Relaxed structures from a DFT study of these cases:
- RuO4 adsorbed on a full inhibitor layer of butanethiol (bound by BuSH → C4H9S* + ½ H2; 5.7 per nm²) on bare Ru(0001)
- the reaction [C4H8S]H* + RuO4 → [C4H8S]ORuO2(OH)* at a full inhibitor layer of butanethiol (bound by BuSH → C4H9S* + ½ H2; 5.7 per nm²) on bare Ru(0001)
- the reaction RuO4 → RuO3* + O* at a full inhibitor layer of butanethiol (bound by BuSH → C4H9S* + ½ H2; 5.7 per nm²) on bare Ru(0001)
- the reaction RuO4 → RuO4* (between the inhibitors) at a full inhibitor layer of butanethiol (bound by BuSH → C4H9S* + ½ H2; 5.7 per nm²) on bare Ru(0001)
- RuO4 adsorbed on a full inhibitor layer of butanethiol (bound by BuSH → C4H9S* + ½ H2; 5.7 per nm²), less one molecule per cell, on bare Ru(0001)
- the reaction RuO4 → RuO3* + O* at a full inhibitor layer of butanethiol (bound by BuSH → C4H9S* + ½ H2; 5.7 per nm²), less one molecule per cell, on bare Ru(0001)

They can include metastable forms and reference structures, such as a clean host or a free molecule. Learned potentials proposed many of the starting structures, and made any amorphous part.

A slab (C32H72O4Ru101S8, net moment 0.9 μB), relaxed in r2SCAN+rVV10 with the first 50 atoms held:
217
Lattice="13.485 0 0 -6.7425 11.6784 0 0 0 27.5" pbc="T T F"
Ru 0 1.557 6
Ru 2.697 1.557 6
Ru 5.394 1.557 6
Ru 8.091 1.557 6
Ru 10.788 1.557 6
Ru -1.349 3.893 6
Ru 1.348 3.893 6
Ru 4.045 3.893 6
Ru 6.742 3.893 6
Ru 9.439 3.893 6
Ru -2.697 6.229 6
Ru 0 6.229 6
Ru 2.697 6.229 6
Ru 5.394 6.229 6
Ru 8.091 6.229 6
Ru -4.046 8.564 6
Ru -1.349 8.564 6
Ru 1.348 8.564 6
Ru 4.045 8.564 6
Ru 6.742 8.564 6
Ru -5.394 10.9 6
Ru -2.697 10.9 6
Ru 0 10.9 6
Ru 2.697 10.9 6
Ru 5.394 10.9 6
Ru 1.348 0.779 8.126
Ru 4.045 0.779 8.126
Ru 6.742 0.779 8.126
Ru 9.439 0.779 8.126
Ru 12.136 0.779 8.126
Ru 0 3.114 8.126
Ru 2.697 3.114 8.126
Ru 5.394 3.114 8.126
Ru 8.091 3.114 8.126
Ru 10.788 3.114 8.126
Ru -1.349 5.45 8.126
Ru 1.348 5.45 8.126
Ru 4.045 5.45 8.126
Ru 6.742 5.45 8.126
Ru 9.439 5.45 8.126
Ru -2.697 7.786 8.126
Ru 0 7.786 8.126
Ru 2.697 7.786 8.126
Ru 5.394 7.786 8.126
Ru 8.091 7.786 8.126
Ru -4.046 10.121 8.126
Ru -1.349 10.121 8.126
Ru 1.348 10.121 8.126
Ru 4.045 10.121 8.126
Ru 6.742 10.121 8.126
Ru 8.101 1.55 10.22
Ru 2.699 1.562 10.216
Ru 10.802 1.552 10.238
Ru -1.352 3.884 10.245
Ru 6.741 3.905 10.241
Ru 9.452 3.887 10.244
Ru -2.7 6.235 10.23
Ru -0.004 6.221 10.225
Ru 5.394 6.239 10.23
Ru 8.079 6.237 10.24
Ru -4.044 8.564 10.231
Ru -1.346 8.556 10.234
Ru 1.352 8.553 10.238
Ru 4.048 8.561 10.229
Ru 6.746 8.57 10.244
Ru 0.011 10.899 10.233
Ru 2.71 10.906 10.238
Ru 0.003 1.537 10.303
Ru 5.388 1.543 10.257
Ru 1.37 3.872 10.274
Ru 4.035 3.888 10.281
Ru 2.688 6.226 10.258
Ru -5.385 10.913 10.277
Ru -2.697 10.918 10.273
Ru 5.406 10.912 10.254
Ru 6.804 0.763 12.294
Ru 9.414 0.771 12.292
Ru 5.439 3.118 12.315
Ru 8.083 3.145 12.286
Ru 10.794 3.123 12.307
Ru -0.032 3.177 12.33
Ru 9.449 5.444 12.293
Ru -1.345 5.45 12.285
Ru 1.33 5.461 12.308
Ru 4.052 5.453 12.317
Ru 6.768 5.454 12.313
Ru -2.684 7.758 12.297
Ru 0.008 7.8 12.298
Ru 2.7 7.764 12.32
Ru 5.409 7.78 12.307
Ru 8.082 7.805 12.307
Ru -4.026 10.086 12.326
Ru -1.338 10.122 12.304
Ru 1.34 10.108 12.306
Ru 4.018 10.099 12.297
Ru 6.738 10.154 12.334
Ru 1.346 0.762 12.42
Ru 4.119 0.756 12.415
Ru 2.724 3.208 12.45
Ru 12.175 0.727 12.561
O 2.712 1.562 13.56
S -4.02 8.45 14.019
S 4.058 8.483 14.038
O 5.972 11.041 14.04
S 5.612 1.403 14.12
S 10.597 1.585 14.056
S 8.007 4.63 14.095
S -0.254 4.676 14.127
S 0.067 9.266 14.062
S 3.707 4.338 14.332
Ru 0.712 0.259 14.822
H -2.216 4.098 15.343
H 2.153 5.894 15.366
H 3.55 11.389 15.433
H -2 11.303 15.471
O 0.515 1.768 15.642
H 6.433 3.681 15.596
O -4.921 10.842 15.567
C 5.146 0.605 15.732
C 10.194 0.772 15.671
C -1.183 4.249 15.662
H 1.769 4.192 15.709
C 7.2 4.447 15.745
C 2.574 4.931 15.666
H 4.851 7.058 15.731
H 1.258 7.981 15.659
H 9.132 0.997 15.807
H 9.163 6.931 15.797
C -4.27 8.025 15.784
C 4.458 8.073 15.795
C 0.577 8.826 15.78
H 6.373 9.014 15.768
H 3.294 1.68 15.863
H -0.742 3.291 15.945
H 6.701 5.399 15.942
H 0.987 10.923 15.918
H 8.239 8.449 16.015
H 5.086 10.073 16.248
H 6.083 0.484 16.282
H -0.333 8.469 16.267
H 3.516 8.06 16.354
C 5.461 9.054 16.37
C 4.157 1.46 16.496
H 8.8 3.237 16.516
H -3.072 9.64 16.495
H 2.277 9.92 16.518
C 1.187 10.022 16.504
H 12.091 1.004 16.649
H -1.757 6.101 16.603
H -2.266 8.071 16.554
H 4.635 2.416 16.733
C -3.219 8.581 16.719
C 8.185 4.085 16.837
C -1.065 5.27 16.777
H -0.058 5.697 16.799
C 11.033 1.188 16.856
H 4.159 5.674 16.926
H 10.938 2.265 17.018
H 8.876 4.922 17.004
C 3.297 5.008 16.999
H 3.692 4.026 17.262
H 7.226 7.214 17.533
H -3.493 11.491 17.505
C 3.686 0.777 17.776
H 1.884 6.418 17.793
C 5.778 8.806 17.845
H 1.795 1.815 17.856
C 0.661 10.198 17.924
H -0.431 10.267 17.889
H 3.88 11.052 17.948
H 6.901 2.812 18.002
H 5.619 6.639 17.962
C 10.617 0.454 18.128
C 7.469 3.74 18.142
H -2.359 4.155 18.087
C -1.358 4.598 18.119
C 2.368 5.487 18.109
C 6.35 7.426 18.149
H -0.662 3.759 18.241
H 1.567 4.752 18.238
C -3.661 8.418 18.172
H 6.486 9.579 18.164
H -4.616 8.937 18.303
H 1.017 11.154 18.321
H 4.547 0.579 18.429
H 9.582 0.713 18.379
H 6.731 4.518 18.367
H -3.862 7.357 18.372
H 4.87 8.959 18.443
C 2.637 1.598 18.518
H 0.688 8.11 18.517
H 3.049 2.547 18.873
H 2.17 8.986 18.903
C 1.079 9.072 18.859
H -1.671 8.491 19.036
H 12.569 0.519 19.059
H 9.19 2.835 19.109
H -2.527 10.031 19.065
H 6.654 7.345 19.195
C -2.65 8.953 19.175
C 11.536 0.784 19.297
C 8.433 3.596 19.312
C -1.263 5.533 19.313
H -2.015 6.32 19.257
H 2.257 1.059 19.389
C 3.08 5.715 19.435
H -0.282 6.014 19.363
H 3.817 6.518 19.353
H 11.516 1.853 19.521
H 8.956 4.538 19.501
H 3.608 4.814 19.759
H 0.712 9.232 19.874
H 11.245 0.246 20.201
H 7.913 3.313 20.229
H 2.376 5.99 20.223
H -2.966 8.755 20.202
H -1.416 4.994 20.251

A slab (C32H72Ru100S8), relaxed in r2SCAN+rVV10 with the first 50 atoms held:
212
Lattice="13.485 0 0 -6.7425 11.6784 0 0 0 27.5" pbc="T T F"
Ru 0 1.557 6
Ru 2.697 1.557 6
Ru 5.394 1.557 6
Ru 8.091 1.557 6
Ru 10.788 1.557 6
Ru -1.349 3.893 6
Ru 1.348 3.893 6
Ru 4.045 3.893 6
Ru 6.742 3.893 6
Ru 9.439 3.893 6
Ru -2.697 6.229 6
Ru 0 6.229 6
Ru 2.697 6.229 6
Ru 5.394 6.229 6
Ru 8.091 6.229 6
Ru -4.046 8.564 6
Ru -1.349 8.564 6
Ru 1.348 8.564 6
Ru 4.045 8.564 6
Ru 6.742 8.564 6
Ru -5.394 10.9 6
Ru -2.697 10.9 6
Ru 0 10.9 6
Ru 2.697 10.9 6
Ru 5.394 10.9 6
Ru 1.348 0.779 8.126
Ru 4.045 0.779 8.126
Ru 6.742 0.779 8.126
Ru 9.439 0.779 8.126
Ru 12.136 0.779 8.126
Ru 0 3.114 8.126
Ru 2.697 3.114 8.126
Ru 5.394 3.114 8.126
Ru 8.091 3.114 8.126
Ru 10.788 3.114 8.126
Ru -1.349 5.45 8.126
Ru 1.348 5.45 8.126
Ru 4.045 5.45 8.126
Ru 6.742 5.45 8.126
Ru 9.439 5.45 8.126
Ru -2.697 7.786 8.126
Ru 0 7.786 8.126
Ru 2.697 7.786 8.126
Ru 5.394 7.786 8.126
Ru 8.091 7.786 8.126
Ru -4.046 10.121 8.126
Ru -1.349 10.121 8.126
Ru 1.348 10.121 8.126
Ru 4.045 10.121 8.126
Ru 6.742 10.121 8.126
Ru 0.007 1.551 10.244
Ru 2.684 1.553 10.233
Ru 8.095 1.561 10.235
Ru 10.8 1.559 10.235
Ru 1.351 3.884 10.248
Ru 4.045 3.888 10.235
Ru -0.006 6.223 10.234
Ru 5.394 6.236 10.227
Ru 8.093 6.235 10.24
Ru -4.043 8.573 10.235
Ru -1.344 8.557 10.248
Ru 4.057 8.574 10.231
Ru 6.742 8.563 10.233
Ru 2.697 10.889 10.225
Ru 5.41 1.567 10.268
Ru -1.352 3.892 10.26
Ru 6.752 3.879 10.259
Ru 9.429 3.882 10.283
Ru -2.695 6.228 10.253
Ru 2.69 6.237 10.264
Ru 1.355 8.56 10.259
Ru -5.383 10.907 10.265
Ru -2.702 10.9 10.272
Ru 0.013 10.914 10.26
Ru 5.395 10.909 10.25
Ru 1.336 0.793 12.298
Ru 4.049 0.766 12.327
Ru 9.462 0.774 12.264
Ru 12.187 0.765 12.3
Ru -0.003 3.122 12.339
Ru 2.698 3.103 12.309
Ru 5.383 3.129 12.33
Ru 10.833 3.076 12.336
Ru -1.329 5.446 12.328
Ru 1.351 5.475 12.303
Ru 4.044 5.47 12.295
Ru 6.764 5.475 12.289
Ru 9.467 5.456 12.314
Ru -2.684 7.767 12.31
Ru 0.012 7.81 12.31
Ru 2.716 7.78 12.327
Ru 5.443 7.778 12.309
Ru 8.098 7.808 12.301
Ru -1.337 10.128 12.284
Ru 1.339 10.098 12.332
Ru 4.065 10.173 12.32
Ru 6.749 10.168 12.281
Ru 6.73 0.771 12.354
Ru -4.063 10.16 12.351
Ru 8.106 3.119 12.563
S 3.938 3.968 14.036
S -4.037 8.474 14.046
S 4.188 8.639 14.007
S 9.51 2.048 14.133
S -0.151 4.602 14.14
S 7.895 4.847 14.156
S 0.255 9.117 14.207
S 5.334 0.884 14.276
H 8.657 0.134 15.296
H 1.592 2.759 15.413
H 2.126 8.248 15.443
H 6.742 3.224 15.505
H -2.091 4.163 15.485
H 0.754 7.14 15.475
H -1.372 10.437 15.5
H 2.993 1.739 15.565
C 1.049 8.184 15.599
H 5.594 9.631 15.644
C 9.045 1.09 15.658
C -1.022 4.06 15.689
C 7.135 4.219 15.734
C 4.717 8.984 15.74
H -2.885 11.346 15.684
C -1.795 11.426 15.686
H -0.789 2.998 15.79
C 3.403 3.825 15.807
H -3.598 6.967 15.828
H 8.17 7.424 15.778
C -4.291 7.808 15.762
H 6.291 4.886 15.929
H 11.048 0.422 16.019
C 2.506 2.617 15.999
H 2.894 4.767 16.036
H 5.823 7.175 15.981
H 8.237 1.644 16.137
H 3.905 9.556 16.2
H 4.319 3.757 16.403
H 4.144 7.05 16.475
C 5.019 7.712 16.5
C 10.246 0.933 16.567
H 9.054 3.723 16.573
H -4.758 9.691 16.646
H -3.053 9.279 16.695
H 10.639 1.921 16.837
H -0.893 5.896 16.804
C -4.058 8.866 16.818
C 8.125 4.216 16.883
C -0.571 4.852 16.899
H 0.525 4.869 16.931
C 0.628 8.749 16.939
H 6.566 0.345 16.961
C 5.469 0.371 16.969
H 5.192 1.433 16.994
H 0.792 9.834 16.951
H 0.305 1.305 17.06
H 8.403 5.247 17.133
H -0.451 8.602 17.076
H 1.703 0.249 17.185
C 2.167 2.347 17.462
C 1.239 1.146 17.605
H 2.777 10.849 17.576
C 9.908 0.162 17.84
H 7.333 2.477 17.876
H 1.702 3.232 17.91
C 5.415 7.997 17.945
H 2.463 8.219 17.918
H 3.091 2.171 18.026
H -3.099 6.479 18.02
H 6.273 8.678 17.954
C 7.56 3.52 18.121
H 1.192 7.029 18.105
C 1.387 8.107 18.097
H -0.848 3.189 18.229
H -2.202 4.3 18.19
C -1.107 4.253 18.196
H 6.583 6.202 18.233
C -4.212 8.338 18.245
H -1.505 10.318 18.234
C -1.781 11.378 18.241
H 5.188 11.182 18.251
H -2.876 11.411 18.256
H 9.093 0.672 18.368
H 6.601 3.975 18.389
H 8.299 7.848 18.354
H 4.602 8.532 18.448
H 0.991 0.944 18.65
C -3.107 7.372 18.648
H -2.127 7.847 18.553
H 4.898 6.041 18.723
C 5.751 6.726 18.709
C 11.112 0.018 18.761
H -4.218 9.19 18.934
H 11.483 0.999 19.07
H 9.458 3.082 19.073
C 8.511 3.574 19.308
C -0.564 4.948 19.437
H -0.799 6.014 19.426
C 1.026 8.716 19.445
H 6.612 0.326 19.498
C 5.519 0.365 19.492
H 5.23 1.419 19.536
H 0.524 4.852 19.491
H 1.256 9.785 19.461
H 8.736 4.608 19.583
H 6.035 6.931 19.743
H -3.218 7.043 19.684
H -0.042 8.61 19.654
H 4.125 11.13 19.662
H 8.087 3.078 20.184
H 1.574 8.242 20.262
H -0.982 4.522 20.351
H -1.579 11.56 20.404

A slab (C32H72O4Ru101S8), relaxed in r2SCAN+rVV10 with the first 50 atoms held:
217
Lattice="13.485 0 0 -6.7425 11.6784 0 0 0 27.5" pbc="T T F"
Ru 0 1.557 6
Ru 2.697 1.557 6
Ru 5.394 1.557 6
Ru 8.091 1.557 6
Ru 10.788 1.557 6
Ru -1.349 3.893 6
Ru 1.348 3.893 6
Ru 4.045 3.893 6
Ru 6.742 3.893 6
Ru 9.439 3.893 6
Ru -2.697 6.229 6
Ru 0 6.229 6
Ru 2.697 6.229 6
Ru 5.394 6.229 6
Ru 8.091 6.229 6
Ru -4.046 8.564 6
Ru -1.349 8.564 6
Ru 1.348 8.564 6
Ru 4.045 8.564 6
Ru 6.742 8.564 6
Ru -5.394 10.9 6
Ru -2.697 10.9 6
Ru 0 10.9 6
Ru 2.697 10.9 6
Ru 5.394 10.9 6
Ru 1.348 0.779 8.126
Ru 4.045 0.779 8.126
Ru 6.742 0.779 8.126
Ru 9.439 0.779 8.126
Ru 12.136 0.779 8.126
Ru 0 3.114 8.126
Ru 2.697 3.114 8.126
Ru 5.394 3.114 8.126
Ru 8.091 3.114 8.126
Ru 10.788 3.114 8.126
Ru -1.349 5.45 8.126
Ru 1.348 5.45 8.126
Ru 4.045 5.45 8.126
Ru 6.742 5.45 8.126
Ru 9.439 5.45 8.126
Ru -2.697 7.786 8.126
Ru 0 7.786 8.126
Ru 2.697 7.786 8.126
Ru 5.394 7.786 8.126
Ru 8.091 7.786 8.126
Ru -4.046 10.121 8.126
Ru -1.349 10.121 8.126
Ru 1.348 10.121 8.126
Ru 4.045 10.121 8.126
Ru 6.742 10.121 8.126
Ru 0.009 1.566 10.235
Ru 2.683 1.551 10.243
Ru 8.091 1.566 10.232
Ru 10.802 1.559 10.239
Ru 4.051 3.9 10.22
Ru -2.694 6.232 10.249
Ru -0.005 6.227 10.223
Ru 2.684 6.239 10.243
Ru 5.396 6.245 10.221
Ru 8.094 6.231 10.227
Ru -4.037 8.582 10.226
Ru -1.347 8.564 10.24
Ru 1.354 8.567 10.242
Ru 4.054 8.581 10.229
Ru 6.74 8.559 10.202
Ru 5.415 1.568 10.264
Ru -1.337 3.893 10.276
Ru 1.332 3.887 10.254
Ru 6.752 3.886 10.251
Ru 9.42 3.892 10.268
Ru -5.366 10.915 10.268
Ru -2.718 10.883 10.277
Ru 0.01 10.921 10.257
Ru 2.72 10.876 10.254
Ru 5.38 10.908 10.251
Ru 4.088 0.794 12.299
Ru 9.431 0.812 12.251
Ru 5.387 3.14 12.311
Ru 10.782 3.119 12.313
Ru 2.735 3.151 12.274
Ru -1.332 5.45 12.321
Ru 1.354 5.481 12.292
Ru 4.043 5.476 12.273
Ru 6.769 5.495 12.28
Ru 9.465 5.461 12.3
Ru -2.669 7.76 12.306
Ru 0.013 7.822 12.29
Ru 2.684 7.772 12.305
Ru 5.447 7.776 12.311
Ru 8.097 7.803 12.277
Ru -1.318 10.105 12.303
Ru 1.345 10.109 12.318
Ru 6.753 10.089 12.299
Ru 1.459 0.777 12.397
Ru 6.718 0.781 12.356
Ru 12.059 0.752 12.372
Ru -0.001 3.182 12.404
Ru 8.096 3.131 12.58
Ru -4.064 10.193 12.602
Ru 4.074 10.202 12.564
O 0.009 1.516 13.598
S 3.927 4.01 14.039
S -4.02 8.326 14.04
S 4.034 8.394 14.007
S 0.107 9.266 14.125
O -4.825 11.409 14.07
O 4.87 11.375 14.062
S 9.45 2.059 14.156
S -0.162 4.727 14.177
S 7.835 4.845 14.176
S 5.318 0.982 14.284
Ru 6.77 11.057 14.512
H 8.723 0.094 15.308
H 1.575 2.685 15.285
H -1.892 3.495 15.299
H 6.514 3.282 15.444
H 1.209 7.566 15.401
H -1.563 10.523 15.463
H 3.027 1.797 15.623
H -0.548 7.521 15.574
C 0.325 8.173 15.61
H -3.019 11.511 15.606
C 8.984 1.089 15.676
C -1.029 4.051 15.674
C 6.946 4.255 15.697
C -1.926 11.532 15.655
C 3.253 3.925 15.759
H 9.038 6.809 15.757
C -4.532 7.9 15.75
H 7.901 8.191 15.786
C 4.071 8.717 15.813
H 2.646 4.828 15.88
H 6.136 4.972 15.851
H 4.579 9.676 15.919
O 6.792 10.037 15.887
C 2.443 2.659 15.952
H -2.085 5.866 16.029
H 5.716 7.368 16.018
H 11.031 0.688 16.137
H 8.09 1.565 16.084
H -0.328 3.356 16.138
H 3.028 8.815 16.116
H 4.112 3.974 16.436
H 8.788 3.645 16.6
C -1.418 5.197 16.586
H 4.182 6.71 16.58
C 4.797 7.618 16.561
C 10.141 1.058 16.656
H -0.518 5.77 16.824
H -2.692 8.297 16.813
H -3.848 9.633 16.808
C 7.884 4.193 16.884
C -3.759 8.546 16.879
C 0.396 8.954 16.907
H 1.301 9.569 16.927
H -0.441 9.652 16.942
H 6.421 0.344 16.994
C 5.329 0.444 16.958
H 0.199 1.333 16.972
H 5.122 1.522 16.964
H 10.373 2.074 16.999
H 8.214 5.204 17.147
H 1.618 0.337 17.198
C 2.004 2.467 17.399
H 1.504 6.367 17.435
H 2.86 10.842 17.508
C 1.118 1.239 17.561
H 1.474 3.363 17.747
H 10.487 4.218 17.672
C 9.848 0.17 17.862
H 6.986 2.496 17.851
C -2.087 4.777 17.894
H 5.904 8.848 17.909
H 2.891 2.375 18.039
C 5.154 8.055 17.98
C 7.241 3.53 18.1
H 9.17 6.964 18.223
H -0.617 7.53 18.163
C -4.342 8.059 18.207
C 0.339 8.066 18.153
H 8.086 8.339 18.237
H -1.856 10.423 18.211
C -2.019 11.504 18.211
H -3.105 11.643 18.19
H 6.292 4.03 18.326
H 6.526 6.419 18.339
C 1.488 7.073 18.27
H 2.449 7.59 18.278
H 5.172 11.384 18.295
H 8.958 0.538 18.389
H -0.905 3.013 18.372
H -2.413 5.686 18.413
H 4.283 8.507 18.466
H 0.832 1.075 18.602
C 11.034 0.094 18.813
C -1.196 3.964 18.822
C 5.667 6.894 18.82
H 4.893 6.131 18.943
H 0.329 8.716 19.035
H 9.074 3.012 19.14
H -0.28 4.511 19.063
H 11.288 1.083 19.204
H 1.416 6.491 19.191
C 8.142 3.553 19.328
H -2.571 8.361 19.432
C -3.638 8.598 19.445
H 6.383 0.281 19.529
C 5.301 0.429 19.483
H 5.116 1.506 19.525
H -3.736 9.683 19.514
H 8.405 4.577 19.605
H 4.085 11.119 19.664
H -1.707 3.741 19.761
H 5.98 7.219 19.814
H 7.654 3.087 20.186
H -4.064 8.166 20.353
H -1.879 11.658 20.378
